Relaxed surfaces of RuNbO4 (Cmmm)

Miller indices refer to the conventional cell with roughly a = 6.6 Å, b = 6.6 Å, c = 3.0 Å. A slab's termination, or an adsorbate's site, needn't be the most stable one. Unless it was free, the lattice is the bulk crystal's, which may come from another functional.

A (201) slab (10 Nb, 40 O and 10 Ru atoms, net moment 10 μB), relaxed in r2SCAN:
60
Lattice="5.6105 0 0 -2.2505 10.7068 0 0 0 26.0372" pbc="T T F"
O -1.052 7.525 8.076
O -0.432 2.147 8.243
O 2.15 2.546 8.302
Ru 0.374 3.837 8.373
O 4.197 4.775 8.562
O 1.592 5.291 8.635
O 0.12 10.108 8.627
O 1.77 7.823 8.724
Nb 1.326 0.882 8.78
Nb 3.198 6.56 8.827
O 3.08 10.439 8.798
Ru 0.092 8.295 9.516
Ru 3.889 2.996 9.565
O 1.05 0.866 10.649
Nb 1.145 4.957 10.592
Nb 2.7 10.3 10.593
O 3.816 1.214 10.699
O 2.818 6.198 10.681
O -0.043 6.566 10.654
O -1.583 8.682 10.682
O 2.388 3.406 10.866
O -0.464 3.728 11.035
O 1.208 9.116 11.032
Ru 2.324 1.719 12.002
Ru 4.032 7.085 11.969
O 1.091 4.978 12.701
O 2.781 10.309 12.688
Nb -0.461 3.782 13.019
O 3.978 5.374 12.984
O 2.419 7.573 13.041
Nb 1.219 9.135 13.019
O 0.018 10.697 12.997
O 0.71 2.19 13.053
O 3.597 2.585 13.336
O -0.344 7.961 13.349
Ru 2.364 5.845 14.035
Ru 0.656 0.478 14.068
O -0.459 3.835 15.002
O 1.229 9.154 15.005
O 2.3 4.158 15.171
O 0.872 6.349 15.338
O 4.732 0.997 15.383
O 1.871 1.365 15.357
Nb 3.543 2.606 15.446
O 3.638 6.698 15.388
Nb -0.262 7.971 15.444
O -1.59 9.589 15.355
Ru 0.799 4.568 16.472
Ru 2.345 9.975 16.521
Nb 1.49 1.003 17.21
O -0.643 7.831 17.239
Nb 3.362 6.682 17.257
O 0.668 10.447 17.313
O 3.096 2.272 17.402
O 2.317 8.163 17.41
O 0.492 2.788 17.475
Ru 4.314 3.726 17.665
O 2.538 5.018 17.735
O -0.491 5.416 17.794
O 0.13 0.038 17.961

A (100) slab (8 Nb, 32 O and 8 Ru atoms, net moment 11 μB), relaxed in r2SCAN with the first 20 atoms held:
48
Lattice="3.0456 0 0 0 13.2828 0 0 0 27.4102" pbc="T T F"
Ru 0 0 12.033
O 1.523 1.335 12.034
Nb 1.523 3.321 12.033
O 1.523 5.307 12.033
Ru 0 6.642 12.033
O 1.523 7.976 12.034
Nb 1.523 9.962 12.033
O 1.523 11.948 12.033
O 0 3.321 13.334
O 0 9.962 13.334
O 0 0 14.076
O 0 6.641 14.076
Nb 1.523 0 15.377
O 1.523 1.986 15.377
Ru 0 3.321 15.377
O 1.523 4.655 15.377
Nb 1.523 6.641 15.377
O 1.523 8.627 15.377
Ru 0 9.962 15.377
O 1.523 11.296 15.377
O 0 0.023 7.465
O 0 6.665 7.465
Nb 1.523 0.041 8.623
O 1.523 2.033 8.641
O 1.523 4.653 8.633
Nb 1.523 6.683 8.623
O 1.523 8.675 8.641
O 1.523 11.294 8.633
Ru 0 3.361 8.729
Ru 0 10.002 8.729
O 0 0.014 10.018
O 0 6.656 10.018
O 0 3.319 10.718
O 0 9.96 10.718
O 0 0.002 16.692
O 0 6.643 16.692
O 0 3.307 17.392
O 0 9.948 17.392
Ru 0 6.601 18.681
Ru 0 13.242 18.681
O 1.523 1.288 18.769
Nb 1.523 3.28 18.787
O 1.523 5.309 18.777
O 1.523 7.929 18.769
Nb 1.523 9.921 18.787
O 1.523 11.951 18.777
O 0 3.298 19.945
O 0 9.939 19.945

A (221) slab (12 Nb, 48 O and 12 Ru atoms, net moment 12 μB), relaxed in r2SCAN:
72
Lattice="7.701 0 0 0.0389 9.4245 0 0 0 26.3264" pbc="T T F"
O 3.074 1.131 7.936
O 6.483 8.867 7.886
O 1.254 3.593 8.114
O 5.927 2.015 8.234
O 1.559 8.071 8.238
Ru 4.73 0.327 8.293
O 5.942 6.277 8.702
Nb 7.563 7.574 8.746
Nb 0.02 2.499 8.835
O 4.115 8.208 9.256
O 3.909 3.715 9.355
Ru 2.556 9.417 9.399
Ru 2.232 4.743 9.539
O 0.727 0.968 9.631
O 0.612 5.871 9.648
Nb 4.932 2.391 10.063
O 6.829 3.333 10.246
Nb 5.079 6.745 10.261
O 6.744 7.984 10.409
O 3.27 1.409 10.665
O 3.256 6.105 10.663
O 1.789 8.528 11.093
O 1.775 3.78 11.164
Ru 0.071 4.786 11.292
Ru 7.637 0.042 11.387
O 5.894 1.018 11.401
O 5.916 5.576 11.549
O 4.452 3.257 11.994
O 4.493 7.977 11.952
Nb 2.767 7.266 12.294
O 0.912 1.488 12.42
Nb 2.81 2.377 12.354
O 0.979 6.192 12.421
O 7.084 3.825 12.953
O 7.114 8.448 12.997
Ru 5.354 0.038 13.072
Ru 5.25 4.694 13.254
O 3.528 5.709 13.33
O 3.52 0.908 13.373
O 1.99 3.244 13.906
O 1.962 7.965 13.905
Nb 0.092 2.355 13.972
Nb 0.174 6.891 14.032
O 6.151 1.475 14.333
O 6.149 6.18 14.375
O 4.727 8.581 14.777
O 4.71 3.714 14.925
Ru 2.967 4.69 14.939
Ru 2.87 9.37 15.034
O 1.128 0.952 15.163
O 1.153 5.629 15.234
O 7.333 3.324 15.661
O 7.386 8.051 15.663
O 3.899 6.173 15.918
O 3.774 1.399 16.08
Nb 5.564 7.412 16.065
Nb 5.671 2.342 16.263
O 2.176 3.764 16.695
O 2.329 8.286 16.678
Ru 0.709 9.414 16.788
Ru 0.385 4.739 16.927
O 6.695 1.017 16.971
O 6.527 5.948 17.07
Nb 2.882 2.233 17.491
Nb 3.079 6.583 17.58
O 4.7 7.88 17.624
Ru 5.874 4.405 18.033
O 4.677 2.717 18.092
O 1.383 6.086 18.089
O 1.648 1.139 18.212
O 7.529 3.601 18.39
O 4.16 5.289 18.441

A (010) slab (8 Nb, 32 O and 8 Ru atoms, net moment 10.2 μB), relaxed in r2SCAN with the first 20 atoms held:
48
Lattice="3.0456 0 0 0 13.3728 0 0 0 27.4111" pbc="T T F"
Ru 0 0 12.045
O 0 2.043 12.045
Nb 1.523 3.343 12.045
O 0 4.643 12.045
Ru 0 6.686 12.045
O 0 8.729 12.045
Nb 1.523 10.029 12.045
O 0 11.33 12.045
O 1.523 0 13.38
O 1.523 6.686 13.38
O 1.523 3.343 14.031
O 1.523 10.03 14.031
Nb 1.523 0 15.366
O 0 1.3 15.366
Ru 0 3.343 15.366
O 0 5.386 15.366
Nb 1.523 6.687 15.366
O 0 7.987 15.366
Ru 0 10.03 15.366
O 0 12.073 15.366
O 1.523 3.343 7.451
O 1.523 10.029 7.451
O 0 1.272 8.502
O 0 5.411 8.504
O 0 7.959 8.502
O 0 12.098 8.504
Ru 0 3.343 8.582
Ru 0 10.029 8.582
Nb 1.523 6.685 8.838
Nb 1.523 13.371 8.838
O 1.523 3.342 10.017
O 1.523 10.028 10.017
O 1.523 0 10.642
O 1.523 6.686 10.642
O 1.523 3.343 16.769
O 1.523 10.03 16.769
O 1.523 0.001 17.394
O 1.523 6.688 17.394
Nb 1.523 3.345 18.573
Nb 1.523 10.031 18.573
Ru 0 0 18.829
Ru 0 6.687 18.829
O 0 2.071 18.909
O 0 4.618 18.907
O 0 8.757 18.909
O 0 11.305 18.907
O 1.523 0 19.96
O 1.523 6.687 19.96

A (150) slab (10 Nb, 40 O and 10 Ru atoms, net moment 13.3 μB), relaxed in r2SCAN with the first 25 atoms held:
60
Lattice="3.0456 0 0 0 17.0424 0 0 0 29.1234" pbc="T T F"
Nb 1.523 16.396 11.956
O 0 0.629 12.209
Ru 0 2.632 12.607
O 1.523 9.451 12.601
O 1.523 12.857 12.614
O 0 4.636 13.006
Nb 1.523 5.911 13.259
O 0 7.187 13.512
O 1.523 2.372 13.916
Ru 0 9.191 13.91
O 1.523 16.009 13.904
O 0 11.194 14.308
Nb 1.523 12.47 14.562
O 0 13.745 14.815
O 1.523 5.525 15.207
O 1.523 8.931 15.219
Ru 0 15.749 15.213
O 0 0.71 15.611
Nb 1.523 1.986 15.865
O 0 3.261 16.118
Ru 0 5.265 16.516
O 1.523 12.083 16.51
O 1.523 15.489 16.522
O 0 7.268 16.914
Nb 1.523 8.544 17.167
O 1.523 16.897 7.457
Ru 0 16.873 8.61
O 0 2.208 8.778
O 1.523 6.848 8.785
Nb 1.523 3.289 9.424
O 0 4.62 9.412
Ru 0 6.622 9.886
O 1.523 16.766 10.01
O 1.523 13.399 10.125
O 0 8.651 10.234
O 0 11.142 10.733
Nb 1.523 9.829 10.821
O 1.523 2.891 11.19
Ru 0 13.151 11.228
O 1.523 6.325 11.283
O 0 15.122 11.727
O 0 9.822 17.446
O 1.523 1.585 17.848
Ru 0 11.845 17.794
O 1.523 4.978 17.894
Nb 1.523 15.128 18.307
O 0 13.811 18.416
O 0 16.305 18.889
O 1.523 8.081 19.138
O 1.523 11.586 19.232
Ru 0 1.285 19.251
O 0 3.287 19.746
Nb 1.523 4.592 19.657
O 0 5.761 20.258
O 1.523 1.053 20.355
Ru 0 7.802 20.536
O 0 9.793 20.946
Nb 1.523 11.148 20.991
O 1.523 7.599 21.645
O 0 12.14 21.668

A (510) slab (10 Nb, 40 O and 10 Ru atoms, net moment 14.7 μB), relaxed in r2SCAN with the first 25 atoms held:
60
Lattice="3.0456 0 0 0 16.9364 0 0 0 29.1283" pbc="T T F"
Ru 0 14.341 11.942
O 1.523 13.033 12.206
O 0 0.916 12.561
O 0 4.318 12.634
Nb 1.523 11.085 12.598
O 1.523 9.138 12.99
Ru 0 7.83 13.253
O 1.523 6.522 13.517
Nb 1.523 4.575 13.909
O 0 11.342 13.872
O 0 14.744 13.945
O 1.523 2.628 14.301
Ru 0 1.319 14.564
O 1.523 0.011 14.828
O 0 4.831 15.183
Nb 1.523 15 15.22
O 0 8.233 15.256
O 1.523 13.053 15.612
Ru 0 11.745 15.875
O 1.523 10.437 16.139
Nb 1.523 8.49 16.531
O 0 15.257 16.494
O 0 1.722 16.567
O 1.523 6.543 16.923
Ru 0 5.234 17.186
O 0 13.447 7.467
O 1.523 1.149 7.641
Ru 0 0.086 8.024
O 1.523 15.647 8.255
Nb 1.523 13.716 8.593
O 0 6.932 8.783
O 1.523 11.7 8.997
Ru 0 10.459 9.358
O 1.523 9.139 9.535
Nb 1.523 7.167 9.913
O 0 0.401 9.988
O 0 13.938 9.975
O 1.523 5.193 10.338
Ru 0 3.915 10.667
O 1.523 2.606 10.851
Nb 1.523 0.643 11.289
O 0 7.439 11.287
O 0 10.819 11.308
O 1.523 15.653 11.69
O 1.523 3.95 17.458
O 0 8.715 17.764
Nb 1.523 2.026 17.911
O 0 12.136 17.858
O 1.523 0.039 18.324
Ru 0 15.693 18.454
O 1.523 14.407 18.773
O 0 2.258 19.062
O 0 5.588 19.187
Nb 1.523 12.475 19.215
O 1.523 10.495 19.711
Ru 0 9.247 19.947
O 0 12.716 20.346
O 1.523 7.831 20.362
Nb 1.523 6.003 20.494
O 0 5.7 21.644

A (001) slab (8 Nb, 32 O and 8 Ru atoms, net moment 8.1 μB), relaxed in r2SCAN with the first 18 atoms held:
48
Lattice="4.7119 0 0 0.0637 9.4244 0 0 0 26.9624" pbc="T T F"
O 3.772 0.947 11.958
Nb 2.372 2.356 11.958
O 0.972 3.765 11.958
O 3.803 5.659 11.958
Nb 2.404 7.068 11.958
O 1.004 8.478 11.958
Ru 0 0 13.481
O 1.449 1.44 13.481
O 3.294 3.272 13.481
Ru 0.032 4.712 13.481
O 1.481 6.152 13.481
O 3.326 7.985 13.481
O 3.772 0.947 15.004
Nb 2.372 2.356 15.004
O 0.972 3.765 15.004
O 3.803 5.659 15.004
Nb 2.404 7.068 15.004
O 1.004 8.478 15.004
O 1.715 6.42 7.141
O 2.456 3.56 7.507
Ru 0.891 4.886 8.011
O 3.954 5.81 8.818
O 3.649 0.961 8.93
Nb 2.501 2.409 8.937
Nb 2.263 6.893 8.855
O 0.536 3.298 9.034
O 1.048 8.379 9.11
O 3.177 3.386 10.438
Ru 4.734 4.725 10.394
Ru 4.774 9.38 10.389
O 1.465 1.409 10.52
O 1.497 6.074 10.522
O 3.347 7.957 10.519
O 3.278 3.303 16.442
O 1.461 6.179 16.444
O 3.31 8.062 16.44
O 1.567 1.326 16.525
Ru 0.034 4.757 16.573
Ru 0.074 9.412 16.569
O 4.208 1.414 17.928
O 3.76 5.758 17.852
Nb 2.243 2.304 18.025
O 1.094 3.751 18.033
Nb 2.544 7.244 18.107
O 0.853 8.327 18.144
Ru 3.916 9.251 18.952
O 2.288 1.152 19.456
O 3.092 7.717 19.821

A (310) slab (6 Nb, 24 O and 6 Ru atoms, net moment 9 μB), relaxed in r2SCAN with the first 16 atoms held:
36
Lattice="3.0456 0 0 0 10.5083 0 0 0 28.0585" pbc="T T F"
O 1.523 0.819 11.616
O 0 5.646 11.864
Ru 0 2.084 12.04
O 0 9.031 12.217
O 1.523 3.349 12.465
Nb 1.523 5.232 13.097
O 1.523 7.115 13.729
O 0 1.434 13.977
Ru 0 8.381 14.153
O 0 4.819 14.33
O 1.523 9.646 14.578
Nb 1.523 1.02 15.21
O 1.523 2.903 15.842
O 0 7.73 16.09
Ru 0 4.169 16.266
O 0 0.607 16.443
O 1.523 9.43 7.302
O 0 3.538 7.72
Ru 0 10.432 7.821
O 1.523 1.258 8.224
Nb 1.523 3.133 8.801
O 1.523 5.08 9.457
O 0 9.86 9.725
Ru 0 6.266 9.964
O 0 2.735 10.147
O 1.523 7.565 10.328
Nb 1.523 9.446 10.982
O 1.523 5.403 16.688
Nb 1.523 7.247 17.388
O 0 3.566 18.206
O 1.523 9.132 18.165
O 0 6.843 18.486
Ru 0 10.348 18.523
O 1.523 1.197 19.108
Nb 1.523 2.996 19.453
O 0 3.156 20.632

A (130) slab (6 Nb, 24 O and 6 Ru atoms, net moment 8.4 μB), relaxed in r2SCAN with the first 16 atoms held:
36
Lattice="3.0456 0 0 0 10.5653 0 0 0 28.0141" pbc="T T F"
O 1.523 8.016 11.593
Nb 1.523 1.044 11.809
O 1.523 4.637 12.025
O 0 10.375 12.218
Ru 0 8.435 12.86
O 0 6.496 13.502
O 1.523 1.668 13.695
Nb 1.523 5.262 13.911
O 1.523 8.855 14.127
O 0 4.027 14.319
Ru 0 2.088 14.961
O 0 0.148 15.603
O 1.523 5.886 15.796
Nb 1.523 9.479 16.012
O 1.523 2.507 16.228
O 0 8.245 16.421
O 1.523 10.544 7.41
Ru 0 0.164 8.548
O 0 8.442 9.103
O 1.523 3.791 9.628
O 1.523 0.454 9.921
Nb 1.523 7.425 9.857
O 0 6.098 9.985
Ru 0 4.173 10.694
O 0 2.277 11.432
Ru 0 6.288 17.034
O 0 4.425 17.909
O 1.523 10.153 17.915
Nb 1.523 3.107 17.951
O 1.523 6.729 18.428
O 0 2.015 18.688
Ru 0 0.049 19.266
O 0 8.694 19.941
Nb 1.523 7.352 20.129
O 1.523 0.4 20.335
O 0 6.437 20.91

A (130) slab (12 Nb, 48 O and 12 Ru atoms, net moment 17 μB), relaxed in r2SCAN with the first 26 atoms held:
72
Lattice="3.0456 0 0 0 21.1305 0 0 0 27.3893" pbc="T T F"
Ru 0 8.435 11.593
Ru 0 19.001 11.593
O 0 6.496 12.235
O 0 17.061 12.235
O 1.523 1.668 12.428
O 1.523 12.234 12.428
Nb 1.523 5.262 12.644
Nb 1.523 15.827 12.644
O 1.523 8.855 12.86
O 1.523 19.42 12.86
O 0 4.027 13.053
O 0 14.593 13.053
Ru 0 2.088 13.695
Ru 0 12.653 13.695
O 0 0.148 14.337
O 0 10.714 14.337
O 1.523 5.886 14.529
O 1.523 16.451 14.529
Nb 1.523 9.479 14.745
Nb 1.523 20.045 14.745
O 1.523 2.507 14.961
O 1.523 13.073 14.961
O 0 8.245 15.154
O 0 18.81 15.154
Ru 0 6.306 15.796
Ru 0 16.871 15.796
O 0 18.429 7.211
O 0 8.515 7.46
Ru 0 20.231 8.013
O 1.523 4.237 8.277
O 1.523 14.367 8.37
Nb 1.523 8.015 8.512
Nb 1.523 17.936 8.502
O 1.523 0.258 8.699
O 0 6.512 8.733
O 0 16.648 8.873
O 1.523 10.111 9.054
Ru 0 4.568 9.344
Ru 0 14.672 9.451
O 0 12.631 9.93
O 0 2.347 10.058
O 1.523 18.506 10.325
O 1.523 7.941 10.411
Nb 1.523 11.372 10.381
Nb 1.523 1.155 10.539
O 1.523 4.811 10.724
O 1.523 15.107 10.788
O 0 21.003 10.945
O 0 10.387 11.209
O 0 14.92 16.18
O 0 4.303 16.444
O 1.523 10.199 16.601
O 1.523 20.495 16.666
Nb 1.523 3.021 16.85
Nb 1.523 13.934 17.009
O 1.523 17.366 16.978
O 1.523 6.8 17.064
O 0 1.829 17.332
O 0 12.676 17.46
Ru 0 10.635 17.939
Ru 0 20.738 18.045
O 1.523 15.195 18.336
O 0 8.658 18.516
O 1.523 3.918 18.69
O 0 18.794 18.656
Nb 1.523 7.371 18.887
Nb 1.523 17.292 18.877
O 1.523 10.939 19.019
O 1.523 21.07 19.112
Ru 0 5.076 19.376
O 0 16.791 19.93
O 0 6.877 20.178
